Relaxed structures from a DFT study of an adlayer of CH3O on N-terminated ε-TaN(10-11)

They can include metastable forms and reference structures, such as a clean host or a free molecule. Learned potentials proposed many of the starting structures, and made any amorphous part.

A slab (C4H12N48O4Ta48), relaxed in rev-vdW-DF2 with the first 56 atoms held:
116
Lattice="10.7408 0 0 0 10.4199 0 0 0 27.5" pbc="T T F"
N 3.712 1.023 6
N 9.083 3.628 6
N 3.712 6.233 6
N 9.083 8.838 6
Ta 5.541 0 6.553
Ta 0.17 2.605 6.553
Ta 5.541 5.21 6.553
Ta 0.17 7.815 6.553
Ta 2.224 0 6.961
N 7.594 0.559 6.961
Ta 7.594 2.605 6.961
N 2.224 3.164 6.961
Ta 2.224 5.21 6.961
N 7.594 5.769 6.961
Ta 7.594 7.815 6.961
N 2.224 8.374 6.961
Ta 9.648 0 7.369
Ta 4.277 2.605 7.369
Ta 9.648 5.21 7.369
Ta 4.277 7.815 7.369
N 0.735 1.023 7.922
N 6.106 3.628 7.922
N 0.735 6.233 7.922
N 6.106 8.838 7.922
N 5.292 1.023 8.447
N 10.662 3.628 8.447
N 5.292 6.233 8.447
N 10.662 8.838 8.447
Ta 7.12 0 9
Ta 1.75 2.605 9
Ta 7.12 5.21 9
Ta 1.75 7.815 9
Ta 3.803 0 9.408
N 9.174 0.559 9.408
Ta 9.174 2.605 9.408
N 3.803 3.164 9.408
Ta 3.803 5.21 9.408
N 9.174 5.769 9.408
Ta 9.174 7.815 9.408
N 3.803 8.374 9.408
Ta 0.486 0 9.816
Ta 5.857 2.605 9.816
Ta 0.486 5.21 9.816
Ta 5.857 7.815 9.816
N 2.315 1.023 10.369
N 7.685 3.628 10.369
N 2.315 6.233 10.369
N 7.685 8.838 10.369
N 6.872 1.023 10.894
N 1.501 3.628 10.894
N 6.872 6.233 10.894
N 1.501 8.838 10.894
Ta 8.7 0 11.447
Ta 3.33 2.605 11.447
Ta 8.7 5.21 11.447
Ta 3.33 7.815 11.447
N 0.012 0.548 11.846
N 5.384 3.158 11.848
Ta 5.385 5.2 11.839
N 0.016 5.766 11.845
Ta 0.004 7.812 11.846
Ta 5.392 10.404 11.85
Ta 0.021 2.591 11.852
N 5.381 8.359 11.861
Ta 7.452 2.608 12.265
Ta 2.083 5.206 12.266
Ta 7.435 7.812 12.276
Ta 2.067 10.416 12.262
N 3.894 1.018 12.786
N 9.266 3.626 12.8
N 3.899 6.229 12.807
N 9.248 8.844 12.804
N 8.444 1.009 13.378
N 3.054 3.599 13.372
N 8.431 6.203 13.388
N 3.045 8.796 13.388
Ta 4.978 2.574 13.91
Ta 10.37 5.161 13.901
Ta 4.952 7.752 13.925
Ta 10.358 10.369 13.906
Ta 1.492 2.557 14.244
N 6.959 3.195 14.25
Ta 6.841 5.176 14.219
Ta 1.444 7.79 14.213
Ta 6.886 10.405 14.214
N 1.619 0.547 14.316
N 1.584 5.811 14.255
N 6.938 8.415 14.27
Ta 3.684 0.049 14.62
Ta 9.055 2.613 14.749
Ta 3.681 5.177 14.75
Ta 9.031 7.812 14.754
N 5.409 0.946 15.127
N 0.036 3.559 15.141
N 5.392 6.124 15.161
N -0.001 8.765 15.155
O 4.265 8.815 15.734
O 8.523 7.152 16.449
O 8.417 2.194 16.487
O 3.026 4.812 16.493
H 5.97 9.095 16.917
H 1.115 5.385 17.034
C 4.932 8.731 17
H 6.494 2.677 17.069
H 4.944 7.676 17.311
C 7.444 2.309 17.492
C 2.038 4.974 17.479
H 7.03 6.401 17.651
C 8.121 6.565 17.654
H 4.392 9.341 17.74
H 8.627 5.59 17.775
H 7.266 1.322 17.95
H 1.801 3.997 17.931
H 7.797 3.005 18.272
H 2.406 5.657 18.263
H 8.394 7.218 18.5

A slab (C4H12N48O4Ta48), relaxed in rev-vdW-DF2 with the first 56 atoms held:
116
Lattice="10.7408 0 0 0 10.4199 0 0 0 27.5" pbc="T T F"
N 3.712 1.023 6
N 9.083 3.628 6
N 3.712 6.233 6
N 9.083 8.838 6
Ta 5.541 0 6.553
Ta 0.17 2.605 6.553
Ta 5.541 5.21 6.553
Ta 0.17 7.815 6.553
Ta 2.224 0 6.961
N 7.594 0.559 6.961
Ta 7.594 2.605 6.961
N 2.224 3.164 6.961
Ta 2.224 5.21 6.961
N 7.594 5.769 6.961
Ta 7.594 7.815 6.961
N 2.224 8.374 6.961
Ta 9.648 0 7.369
Ta 4.277 2.605 7.369
Ta 9.648 5.21 7.369
Ta 4.277 7.815 7.369
N 0.735 1.023 7.922
N 6.106 3.628 7.922
N 0.735 6.233 7.922
N 6.106 8.838 7.922
N 5.292 1.023 8.447
N 10.662 3.628 8.447
N 5.292 6.233 8.447
N 10.662 8.838 8.447
Ta 7.12 0 9
Ta 1.75 2.605 9
Ta 7.12 5.21 9
Ta 1.75 7.815 9
Ta 3.803 0 9.408
N 9.174 0.559 9.408
Ta 9.174 2.605 9.408
N 3.803 3.164 9.408
Ta 3.803 5.21 9.408
N 9.174 5.769 9.408
Ta 9.174 7.815 9.408
N 3.803 8.374 9.408
Ta 0.486 0 9.816
Ta 5.857 2.605 9.816
Ta 0.486 5.21 9.816
Ta 5.857 7.815 9.816
N 2.315 1.023 10.369
N 7.685 3.628 10.369
N 2.315 6.233 10.369
N 7.685 8.838 10.369
N 6.872 1.023 10.894
N 1.501 3.628 10.894
N 6.872 6.233 10.894
N 1.501 8.838 10.894
Ta 8.7 0 11.447
Ta 3.33 2.605 11.447
Ta 8.7 5.21 11.447
Ta 3.33 7.815 11.447
N 0.013 0.554 11.849
Ta 0.005 2.599 11.84
Ta 5.382 5.196 11.849
N 5.38 8.362 11.847
Ta 5.393 10.404 11.847
N 5.381 3.151 11.863
N 0.007 5.75 11.86
Ta 0.029 7.794 11.856
Ta 2.083 0.004 12.266
Ta 7.437 2.601 12.277
Ta 2.052 5.204 12.272
Ta 7.437 7.817 12.262
N 3.907 1.021 12.808
N 9.258 3.632 12.806
N 3.885 6.234 12.79
N 9.271 8.833 12.785
N 8.424 0.995 13.373
N 3.041 3.588 13.39
N 8.424 6.204 13.38
N 3.066 8.828 13.363
Ta 4.955 2.548 13.93
Ta 10.314 5.144 13.924
Ta 4.97 7.784 13.911
Ta 10.351 10.39 13.913
N 1.591 0.604 14.249
Ta 1.438 2.578 14.208
Ta 6.85 5.204 14.204
Ta 1.532 7.792 14.228
Ta 6.858 10.372 14.237
N 6.937 3.218 14.268
N 1.594 5.777 14.325
N 6.992 8.365 14.311
Ta 3.67 5.275 14.627
Ta 9.057 7.874 14.62
Ta 9.042 2.563 14.759
Ta 3.692 10.397 14.753
N 5.392 6.164 15.142
N 0.051 8.764 15.127
N 5.409 0.919 15.16
N 0.001 3.524 15.174
O 4.257 3.614 15.734
O 9.639 6.217 15.736
O 8.495 1.993 16.474
O 3.031 10.063 16.503
H 5.98 3.796 16.908
H 1.094 0.179 16.989
C 4.914 3.531 17.004
C 10.296 6.129 17.007
H 0.481 6.729 17.005
H 10.539 5.074 17.201
H 4.832 2.495 17.365
C 2.025 10.242 17.464
H 6.949 1.288 17.637
H 8.49 0.378 17.738
C 8.047 1.387 17.652
H 4.433 4.221 17.714
H 9.622 6.514 17.788
H 1.816 9.282 17.966
H 2.357 0.555 18.22
H 8.352 1.987 18.525

A slab (C4H12N48O4Ta48), relaxed in rev-vdW-DF2 with the first 56 atoms held:
116
Lattice="10.7408 0 0 0 10.4199 0 0 0 27.5" pbc="T T F"
N 3.712 1.023 6
N 9.083 3.628 6
N 3.712 6.233 6
N 9.083 8.838 6
Ta 5.541 0 6.553
Ta 0.17 2.605 6.553
Ta 5.541 5.21 6.553
Ta 0.17 7.815 6.553
Ta 2.224 0 6.961
N 7.594 0.559 6.961
Ta 7.594 2.605 6.961
N 2.224 3.164 6.961
Ta 2.224 5.21 6.961
N 7.594 5.769 6.961
Ta 7.594 7.815 6.961
N 2.224 8.374 6.961
Ta 9.648 0 7.369
Ta 4.277 2.605 7.369
Ta 9.648 5.21 7.369
Ta 4.277 7.815 7.369
N 0.735 1.023 7.922
N 6.106 3.628 7.922
N 0.735 6.233 7.922
N 6.106 8.838 7.922
N 5.292 1.023 8.447
N 10.662 3.628 8.447
N 5.292 6.233 8.447
N 10.662 8.838 8.447
Ta 7.12 0 9
Ta 1.75 2.605 9
Ta 7.12 5.21 9
Ta 1.75 7.815 9
Ta 3.803 0 9.408
N 9.174 0.559 9.408
Ta 9.174 2.605 9.408
N 3.803 3.164 9.408
Ta 3.803 5.21 9.408
N 9.174 5.769 9.408
Ta 9.174 7.815 9.408
N 3.803 8.374 9.408
Ta 0.486 0 9.816
Ta 5.857 2.605 9.816
Ta 0.486 5.21 9.816
Ta 5.857 7.815 9.816
N 2.315 1.023 10.369
N 7.685 3.628 10.369
N 2.315 6.233 10.369
N 7.685 8.838 10.369
N 6.872 1.023 10.894
N 1.501 3.628 10.894
N 6.872 6.233 10.894
N 1.501 8.838 10.894
Ta 8.7 0 11.447
Ta 3.33 2.605 11.447
Ta 8.7 5.21 11.447
Ta 3.33 7.815 11.447
N 0.013 0.554 11.849
Ta 0.005 2.599 11.84
Ta 5.382 5.196 11.849
N 5.38 8.362 11.847
Ta 5.393 10.404 11.847
N 5.381 3.151 11.863
N 0.007 5.75 11.86
Ta 0.029 7.794 11.856
Ta 2.083 0.004 12.266
Ta 7.437 2.601 12.277
Ta 2.052 5.204 12.272
Ta 7.437 7.817 12.262
N 3.907 1.021 12.808
N 9.258 3.632 12.806
N 3.885 6.234 12.79
N 9.271 8.833 12.785
N 8.424 0.995 13.374
N 3.041 3.588 13.39
N 8.424 6.204 13.38
N 3.066 8.829 13.363
Ta 4.955 2.549 13.93
Ta 10.314 5.144 13.924
Ta 4.97 7.784 13.911
Ta 10.351 10.39 13.913
N 1.591 0.604 14.249
Ta 1.438 2.578 14.208
Ta 6.849 5.205 14.204
Ta 1.532 7.792 14.228
Ta 6.858 10.372 14.237
N 6.937 3.218 14.268
N 1.594 5.777 14.325
N 6.992 8.365 14.311
Ta 3.669 5.275 14.626
Ta 9.057 7.874 14.62
Ta 9.042 2.564 14.759
Ta 3.692 10.397 14.754
N 5.391 6.164 15.142
N 0.051 8.764 15.127
N 5.409 0.919 15.16
N 0.001 3.524 15.174
O 4.255 3.614 15.734
O 9.639 6.216 15.736
O 8.494 1.999 16.475
O 3.031 10.065 16.504
H 5.98 3.779 16.907
H 1.095 0.182 16.989
C 4.91 3.532 17.005
C 10.297 6.128 17.007
H 0.485 6.724 17.003
H 10.535 5.073 17.202
H 4.812 2.5 17.375
C 2.026 10.249 17.465
H 6.94 1.279 17.618
C 8.033 1.416 17.66
H 4.439 4.234 17.709
H 8.509 0.428 17.794
H 9.625 6.517 17.787
H 1.818 9.291 17.972
H 2.358 0.566 18.216
H 8.29 2.057 18.52

A slab (C4H12N48O4Ta48), relaxed in rev-vdW-DF2 with the first 56 atoms held:
116
Lattice="10.7408 0 0 0 10.4199 0 0 0 27.5" pbc="T T F"
N 3.712 1.023 6
N 9.083 3.628 6
N 3.712 6.233 6
N 9.083 8.838 6
Ta 5.541 0 6.553
Ta 0.17 2.605 6.553
Ta 5.541 5.21 6.553
Ta 0.17 7.815 6.553
Ta 2.224 0 6.961
N 7.594 0.559 6.961
Ta 7.594 2.605 6.961
N 2.224 3.164 6.961
Ta 2.224 5.21 6.961
N 7.594 5.769 6.961
Ta 7.594 7.815 6.961
N 2.224 8.374 6.961
Ta 9.648 0 7.369
Ta 4.277 2.605 7.369
Ta 9.648 5.21 7.369
Ta 4.277 7.815 7.369
N 0.735 1.023 7.922
N 6.106 3.628 7.922
N 0.735 6.233 7.922
N 6.106 8.838 7.922
N 5.292 1.023 8.447
N 10.662 3.628 8.447
N 5.292 6.233 8.447
N 10.662 8.838 8.447
Ta 7.12 0 9
Ta 1.75 2.605 9
Ta 7.12 5.21 9
Ta 1.75 7.815 9
Ta 3.803 0 9.408
N 9.174 0.559 9.408
Ta 9.174 2.605 9.408
N 3.803 3.164 9.408
Ta 3.803 5.21 9.408
N 9.174 5.769 9.408
Ta 9.174 7.815 9.408
N 3.803 8.374 9.408
Ta 0.486 0 9.816
Ta 5.857 2.605 9.816
Ta 0.486 5.21 9.816
Ta 5.857 7.815 9.816
N 2.315 1.023 10.369
N 7.685 3.628 10.369
N 2.315 6.233 10.369
N 7.685 8.838 10.369
N 6.872 1.023 10.894
N 1.501 3.628 10.894
N 6.872 6.233 10.894
N 1.501 8.838 10.894
Ta 8.7 0 11.447
Ta 3.33 2.605 11.447
Ta 8.7 5.21 11.447
Ta 3.33 7.815 11.447
Ta 0.011 2.591 11.849
N 0.009 5.757 11.847
Ta 0.023 7.799 11.847
N 5.383 8.369 11.849
Ta 5.375 10.414 11.84
N 0.01 0.546 11.863
N 5.377 3.145 11.86
Ta 5.399 5.189 11.856
Ta 7.422 2.599 12.272
Ta 2.067 5.212 12.262
Ta 7.454 7.819 12.266
Ta 2.066 10.416 12.277
N 3.887 1.027 12.806
N 9.256 3.629 12.79
N 3.901 6.228 12.785
N 9.278 8.836 12.808
N 8.411 0.983 13.39
N 3.054 3.599 13.38
N 8.436 6.224 13.363
N 3.054 8.81 13.374
Ta 4.944 2.54 13.924
Ta 10.34 5.179 13.911
Ta 4.98 7.786 13.913
Ta 10.326 10.364 13.93
Ta 1.479 2.6 14.204
Ta 6.902 5.187 14.228
Ta 1.488 7.767 14.238
N 6.961 8.419 14.249
Ta 6.808 10.393 14.208
N 1.567 0.614 14.268
N 6.965 3.172 14.325
N 1.621 5.76 14.311
Ta 9.04 2.67 14.627
Ta 3.686 5.269 14.62
Ta 9.063 7.792 14.754
Ta 3.672 10.379 14.759
N 0.021 3.559 15.142
N 5.421 6.159 15.127
N 5.372 0.92 15.173
N 0.039 8.734 15.16
O 9.625 1.008 15.734
O 4.27 3.612 15.737
O 8.402 7.46 16.504
O 3.124 9.816 16.476
H 0.602 1.203 16.915
C 10.279 0.925 17.006
C 4.928 3.525 17.006
H 5.849 4.133 17.006
H 6.468 8.003 16.992
H 5.179 2.471 17.196
H 10.209 10.305 17.359
C 7.397 7.643 17.466
H 1.579 9.107 17.637
H 9.787 1.603 17.719
C 2.674 9.233 17.664
H 4.251 3.902 17.789
H 3.141 8.239 17.788
H 7.185 6.684 17.968
H 7.733 8.374 18.221
H 2.951 9.867 18.523

A slab (C6H18N48O6Ta48), relaxed in rev-vdW-DF2 with the first 56 atoms held:
126
Lattice="10.7408 0 0 0 10.4199 0 0 0 27.5" pbc="T T F"
N 3.712 1.023 6
N 9.083 3.628 6
N 3.712 6.233 6
N 9.083 8.838 6
Ta 5.541 0 6.553
Ta 0.17 2.605 6.553
Ta 5.541 5.21 6.553
Ta 0.17 7.815 6.553
Ta 2.224 0 6.961
N 7.594 0.559 6.961
Ta 7.594 2.605 6.961
N 2.224 3.164 6.961
Ta 2.224 5.21 6.961
N 7.594 5.769 6.961
Ta 7.594 7.815 6.961
N 2.224 8.374 6.961
Ta 9.648 0 7.369
Ta 4.277 2.605 7.369
Ta 9.648 5.21 7.369
Ta 4.277 7.815 7.369
N 0.735 1.023 7.922
N 6.106 3.628 7.922
N 0.735 6.233 7.922
N 6.106 8.838 7.922
N 5.292 1.023 8.447
N 10.662 3.628 8.447
N 5.292 6.233 8.447
N 10.662 8.838 8.447
Ta 7.12 0 9
Ta 1.75 2.605 9
Ta 7.12 5.21 9
Ta 1.75 7.815 9
Ta 3.803 0 9.408
N 9.174 0.559 9.408
Ta 9.174 2.605 9.408
N 3.803 3.164 9.408
Ta 3.803 5.21 9.408
N 9.174 5.769 9.408
Ta 9.174 7.815 9.408
N 3.803 8.374 9.408
Ta 0.486 0 9.816
Ta 5.857 2.605 9.816
Ta 0.486 5.21 9.816
Ta 5.857 7.815 9.816
N 2.315 1.023 10.369
N 7.685 3.628 10.369
N 2.315 6.233 10.369
N 7.685 8.838 10.369
N 6.872 1.023 10.894
N 1.501 3.628 10.894
N 6.872 6.233 10.894
N 1.501 8.838 10.894
Ta 8.7 0 11.447
Ta 3.33 2.605 11.447
Ta 8.7 5.21 11.447
Ta 3.33 7.815 11.447
N 0.018 0.558 11.843
Ta 0.009 2.608 11.843
Ta 5.386 5.192 11.843
N 0.018 5.768 11.843
Ta 0.009 7.818 11.843
Ta 5.386 10.402 11.843
N 5.378 3.147 11.856
N 5.378 8.357 11.856
Ta 2.087 0 12.273
Ta 7.441 2.602 12.265
Ta 2.087 5.21 12.273
Ta 7.441 7.812 12.265
N 3.892 1.007 12.813
N 9.253 3.638 12.796
N 3.892 6.217 12.813
N 9.253 8.848 12.796
N 8.442 0.999 13.38
N 3.054 3.6 13.425
N 8.442 6.209 13.38
N 3.054 8.809 13.425
Ta 4.965 2.525 13.917
Ta 10.359 5.175 13.89
Ta 4.965 7.735 13.917
Ta 10.359 10.384 13.89
N 1.582 0.62 14.245
Ta 1.434 2.597 14.212
Ta 6.857 5.173 14.191
N 1.582 5.83 14.245
Ta 1.434 7.807 14.212
Ta 6.857 10.383 14.191
N 6.955 3.18 14.252
N 6.955 8.39 14.252
Ta 9.034 2.612 14.75
Ta 9.034 7.822 14.75
Ta 3.602 0.009 14.79
Ta 3.602 5.219 14.79
N 5.412 0.879 15.122
N 5.412 6.089 15.122
N 10.73 3.589 15.152
N 10.73 8.799 15.152
O 4.413 3.489 15.695
O 4.413 8.699 15.695
O 8.575 1.947 16.456
O 8.575 7.158 16.457
O 2.908 0.193 16.605
O 2.908 5.403 16.605
H 1.796 1.939 16.893
H 1.795 7.148 16.894
H 0.877 0.395 16.967
C 4.99 3.345 16.99
H 6.046 3.67 16.976
H 0.877 5.603 16.968
C 4.988 8.555 16.991
H 6.044 8.882 16.978
C 1.843 0.875 17.211
C 1.843 6.083 17.212
H 4.942 2.282 17.271
H 4.943 7.491 17.27
C 8.178 1.314 17.64
C 8.172 6.53 17.641
H 8.624 0.304 17.684
H 7.08 1.219 17.669
H 4.417 3.966 17.692
H 8.622 5.523 17.694
H 7.074 6.431 17.664
H 4.413 9.174 17.693
H 1.979 0.869 18.307
H 1.979 6.077 18.308
H 8.52 1.896 18.511
H 8.506 7.118 18.512

A slab (C6H18N48O6Ta48), relaxed in rev-vdW-DF2 with the first 56 atoms held:
126
Lattice="10.7408 0 0 0 10.4199 0 0 0 27.5" pbc="T T F"
N 3.712 1.023 6
N 9.083 3.628 6
N 3.712 6.233 6
N 9.083 8.838 6
Ta 5.541 0 6.553
Ta 0.17 2.605 6.553
Ta 5.541 5.21 6.553
Ta 0.17 7.815 6.553
Ta 2.224 0 6.961
N 7.594 0.559 6.961
Ta 7.594 2.605 6.961
N 2.224 3.164 6.961
Ta 2.224 5.21 6.961
N 7.594 5.769 6.961
Ta 7.594 7.815 6.961
N 2.224 8.374 6.961
Ta 9.648 0 7.369
Ta 4.277 2.605 7.369
Ta 9.648 5.21 7.369
Ta 4.277 7.815 7.369
N 0.735 1.023 7.922
N 6.106 3.628 7.922
N 0.735 6.233 7.922
N 6.106 8.838 7.922
N 5.292 1.023 8.447
N 10.662 3.628 8.447
N 5.292 6.233 8.447
N 10.662 8.838 8.447
Ta 7.12 0 9
Ta 1.75 2.605 9
Ta 7.12 5.21 9
Ta 1.75 7.815 9
Ta 3.803 0 9.408
N 9.174 0.559 9.408
Ta 9.174 2.605 9.408
N 3.803 3.164 9.408
Ta 3.803 5.21 9.408
N 9.174 5.769 9.408
Ta 9.174 7.815 9.408
N 3.803 8.374 9.408
Ta 0.486 0 9.816
Ta 5.857 2.605 9.816
Ta 0.486 5.21 9.816
Ta 5.857 7.815 9.816
N 2.315 1.023 10.369
N 7.685 3.628 10.369
N 2.315 6.233 10.369
N 7.685 8.838 10.369
N 6.872 1.023 10.894
N 1.501 3.628 10.894
N 6.872 6.233 10.894
N 1.501 8.838 10.894
Ta 8.7 0 11.447
Ta 3.33 2.605 11.447
Ta 8.7 5.21 11.447
Ta 3.33 7.815 11.447
N 0.018 0.558 11.843
Ta 0.009 2.608 11.843
Ta 5.386 5.193 11.843
N 0.018 5.768 11.843
Ta 0.009 7.818 11.843
Ta 5.386 10.402 11.843
N 5.378 3.147 11.856
N 5.378 8.357 11.856
Ta 2.087 0 12.273
Ta 7.441 2.602 12.265
Ta 2.087 5.21 12.273
Ta 7.441 7.812 12.265
N 3.892 1.007 12.813
N 9.253 3.638 12.796
N 3.892 6.217 12.813
N 9.253 8.848 12.796
N 8.442 0.999 13.381
N 3.054 3.6 13.425
N 8.442 6.209 13.381
N 3.054 8.81 13.425
Ta 4.965 2.525 13.917
Ta 10.359 5.175 13.89
Ta 4.965 7.735 13.917
Ta 10.359 10.384 13.89
N 1.582 0.62 14.245
Ta 1.434 2.597 14.212
Ta 6.857 5.173 14.191
N 1.582 5.83 14.245
Ta 1.434 7.807 14.212
Ta 6.857 10.383 14.191
N 6.955 3.18 14.252
N 6.955 8.39 14.252
Ta 9.034 7.822 14.75
Ta 3.602 0.009 14.79
Ta 9.034 2.612 14.75
Ta 3.602 5.219 14.79
N 5.412 0.879 15.122
N 5.412 6.088 15.122
N 10.73 3.589 15.152
N 10.73 8.799 15.151
O 4.412 3.489 15.695
O 4.413 8.698 15.695
O 8.574 1.951 16.458
O 8.575 7.159 16.457
O 2.908 0.194 16.605
O 2.908 5.404 16.605
H 1.792 1.938 16.889
H 1.797 7.151 16.892
H 0.877 0.392 16.971
C 4.987 3.344 16.991
H 6.043 3.67 16.978
H 0.877 5.607 16.967
C 4.988 8.555 16.991
H 6.043 8.882 16.978
C 1.843 0.875 17.211
C 1.843 6.086 17.211
H 4.939 2.281 17.271
H 4.943 7.491 17.27
H 7.064 1.198 17.637
C 8.158 1.331 17.642
C 8.168 6.532 17.641
H 8.637 0.339 17.726
H 4.412 3.965 17.693
H 8.631 5.531 17.705
H 7.072 6.418 17.654
H 4.413 9.174 17.693
H 1.982 0.874 18.307
H 1.98 6.081 18.307
H 8.451 1.945 18.511
H 8.487 7.13 18.511

A slab (C6H18N48O6Ta48), relaxed in rev-vdW-DF2 with the first 56 atoms held:
126
Lattice="10.7408 0 0 0 10.4199 0 0 0 27.5" pbc="T T F"
N 3.712 1.023 6
N 9.083 3.628 6
N 3.712 6.233 6
N 9.083 8.838 6
Ta 5.541 0 6.553
Ta 0.17 2.605 6.553
Ta 5.541 5.21 6.553
Ta 0.17 7.815 6.553
Ta 2.224 0 6.961
N 7.594 0.559 6.961
Ta 7.594 2.605 6.961
N 2.224 3.164 6.961
Ta 2.224 5.21 6.961
N 7.594 5.769 6.961
Ta 7.594 7.815 6.961
N 2.224 8.374 6.961
Ta 9.648 0 7.369
Ta 4.277 2.605 7.369
Ta 9.648 5.21 7.369
Ta 4.277 7.815 7.369
N 0.735 1.023 7.922
N 6.106 3.628 7.922
N 0.735 6.233 7.922
N 6.106 8.838 7.922
N 5.292 1.023 8.447
N 10.662 3.628 8.447
N 5.292 6.233 8.447
N 10.662 8.838 8.447
Ta 7.12 0 9
Ta 1.75 2.605 9
Ta 7.12 5.21 9
Ta 1.75 7.815 9
Ta 3.803 0 9.408
N 9.174 0.559 9.408
Ta 9.174 2.605 9.408
N 3.803 3.164 9.408
Ta 3.803 5.21 9.408
N 9.174 5.769 9.408
Ta 9.174 7.815 9.408
N 3.803 8.374 9.408
Ta 0.486 0 9.816
Ta 5.857 2.605 9.816
Ta 0.486 5.21 9.816
Ta 5.857 7.815 9.816
N 2.315 1.023 10.369
N 7.685 3.628 10.369
N 2.315 6.233 10.369
N 7.685 8.838 10.369
N 6.872 1.023 10.894
N 1.501 3.628 10.894
N 6.872 6.233 10.894
N 1.501 8.838 10.894
Ta 8.7 0 11.447
Ta 3.33 2.605 11.447
Ta 8.7 5.21 11.447
Ta 3.33 7.815 11.447
N 0.018 0.558 11.843
Ta 0.009 2.608 11.843
Ta 5.386 5.193 11.843
N 0.018 5.768 11.843
Ta 0.009 7.818 11.843
Ta 5.386 10.402 11.843
N 5.378 3.147 11.856
N 5.378 8.357 11.856
Ta 2.087 0 12.273
Ta 7.441 2.602 12.265
Ta 2.087 5.21 12.273
Ta 7.441 7.812 12.265
N 3.892 1.007 12.813
N 9.253 3.638 12.796
N 3.892 6.217 12.813
N 9.253 8.848 12.796
N 8.442 0.999 13.38
N 3.054 3.6 13.425
N 8.442 6.209 13.38
N 3.054 8.809 13.425
Ta 4.965 2.525 13.917
Ta 10.359 5.175 13.89
Ta 4.965 7.735 13.917
Ta 10.359 10.384 13.89
N 1.582 0.62 14.245
Ta 1.434 2.597 14.212
Ta 6.857 5.173 14.191
N 1.582 5.83 14.245
Ta 1.434 7.807 14.212
Ta 6.857 10.383 14.191
N 6.955 3.18 14.252
N 6.955 8.39 14.252
Ta 9.034 2.612 14.75
Ta 9.034 7.822 14.75
Ta 3.602 0.009 14.79
Ta 3.602 5.219 14.79
N 5.412 0.879 15.121
N 5.412 6.088 15.122
N 10.73 3.589 15.152
N 10.73 8.799 15.152
O 4.413 3.489 15.695
O 4.413 8.699 15.695
O 8.576 1.947 16.457
O 8.576 7.157 16.457
O 2.909 0.195 16.605
O 2.908 5.403 16.605
H 1.801 1.944 16.89
H 1.797 7.15 16.892
H 0.879 0.402 16.969
C 4.989 3.345 16.99
H 6.043 3.676 16.978
H 0.877 5.606 16.968
C 4.989 8.556 16.991
H 6.042 8.888 16.978
C 1.846 0.88 17.211
C 1.844 6.086 17.211
H 4.947 2.281 17.268
H 4.947 7.492 17.269
C 8.182 1.315 17.642
C 8.175 6.521 17.638
H 8.613 0.298 17.677
H 7.084 1.237 17.684
H 4.411 3.961 17.693
H 8.621 5.512 17.682
H 7.077 6.425 17.663
H 4.411 9.172 17.693
H 1.984 0.877 18.307
H 1.981 6.081 18.307
H 8.545 1.887 18.512
H 8.514 7.102 18.512

A slab (C6H18N48O6Ta48), relaxed in rev-vdW-DF2 with the first 56 atoms held:
126
Lattice="10.7408 0 0 0 10.4199 0 0 0 27.5" pbc="T T F"
N 3.712 1.023 6
N 9.083 3.628 6
N 3.712 6.233 6
N 9.083 8.838 6
Ta 5.541 0 6.553
Ta 0.17 2.605 6.553
Ta 5.541 5.21 6.553
Ta 0.17 7.815 6.553
Ta 2.224 0 6.961
N 7.594 0.559 6.961
Ta 7.594 2.605 6.961
N 2.224 3.164 6.961
Ta 2.224 5.21 6.961
N 7.594 5.769 6.961
Ta 7.594 7.815 6.961
N 2.224 8.374 6.961
Ta 9.648 0 7.369
Ta 4.277 2.605 7.369
Ta 9.648 5.21 7.369
Ta 4.277 7.815 7.369
N 0.735 1.023 7.922
N 6.106 3.628 7.922
N 0.735 6.233 7.922
N 6.106 8.838 7.922
N 5.292 1.023 8.447
N 10.662 3.628 8.447
N 5.292 6.233 8.447
N 10.662 8.838 8.447
Ta 7.12 0 9
Ta 1.75 2.605 9
Ta 7.12 5.21 9
Ta 1.75 7.815 9
Ta 3.803 0 9.408
N 9.174 0.559 9.408
Ta 9.174 2.605 9.408
N 3.803 3.164 9.408
Ta 3.803 5.21 9.408
N 9.174 5.769 9.408
Ta 9.174 7.815 9.408
N 3.803 8.374 9.408
Ta 0.486 0 9.816
Ta 5.857 2.605 9.816
Ta 0.486 5.21 9.816
Ta 5.857 7.815 9.816
N 2.315 1.023 10.369
N 7.685 3.628 10.369
N 2.315 6.233 10.369
N 7.685 8.838 10.369
N 6.872 1.023 10.894
N 1.501 3.628 10.894
N 6.872 6.233 10.894
N 1.501 8.838 10.894
Ta 8.7 0 11.447
Ta 3.33 2.605 11.447
Ta 8.7 5.21 11.447
Ta 3.33 7.815 11.447
N 5.385 3.156 11.844
Ta 5.382 5.202 11.831
N 0.012 5.759 11.841
Ta 0.009 7.809 11.837
N 0.014 0.555 11.86
Ta 0.011 2.599 11.851
N 5.381 8.364 11.857
Ta 5.383 10.41 11.851
Ta 7.456 2.607 12.267
Ta 2.081 5.21 12.26
Ta 7.444 7.81 12.268
Ta 2.079 10.417 12.277
N 3.885 1.013 12.812
N 9.25 3.619 12.812
N 3.898 6.231 12.805
N 9.269 8.847 12.799
N 8.43 1 13.417
N 3.051 3.605 13.354
N 8.431 6.207 13.365
N 3.06 8.808 13.435
Ta 4.977 2.57 13.893
Ta 10.345 5.166 13.895
Ta 4.976 7.754 13.924
Ta 10.349 10.364 13.924
N 1.59 0.62 14.242
Ta 1.47 2.609 14.217
N 6.95 3.212 14.229
Ta 6.83 5.188 14.205
N 1.587 5.796 14.247
Ta 1.443 7.771 14.198
Ta 6.84 10.395 14.196
N 6.959 8.402 14.26
Ta 3.683 5.162 14.74
Ta 3.617 0.056 14.793
Ta 8.967 2.646 14.803
Ta 9.051 7.766 14.752
N 5.406 0.959 15.108
N 0.001 3.583 15.126
N 5.382 6.11 15.156
N 0.013 8.703 15.156
O 9.849 0.927 15.69
O 4.424 8.734 15.699
O 3.021 4.788 16.484
O 8.551 7.186 16.479
O 3.002 0.265 16.638
O 8.204 2.68 16.592
H 1.749 1.933 16.746
H 6.926 4.299 16.927
H 6.173 2.672 16.975
H 1.095 5.355 16.98
C 5.04 8.61 16.982
H 6.059 9.039 16.96
C 9.979 0.546 17.06
C 7.086 3.242 17.225
H 5.109 7.541 17.231
H 0.085 10.273 17.154
C 2.555 1.403 17.312
H 9.053 0.043 17.391
H 3.376 2.129 17.456
C 2.046 5.066 17.46
H 10.132 1.446 17.671
H 4.426 9.157 17.71
H 8.958 5.695 17.831
C 8.615 6.743 17.805
H 1.869 4.168 18.074
H 2.396 5.883 18.113
H 2.137 1.123 18.296
H 7.237 3.219 18.319
H 7.618 6.804 18.274
H 9.323 7.367 18.377
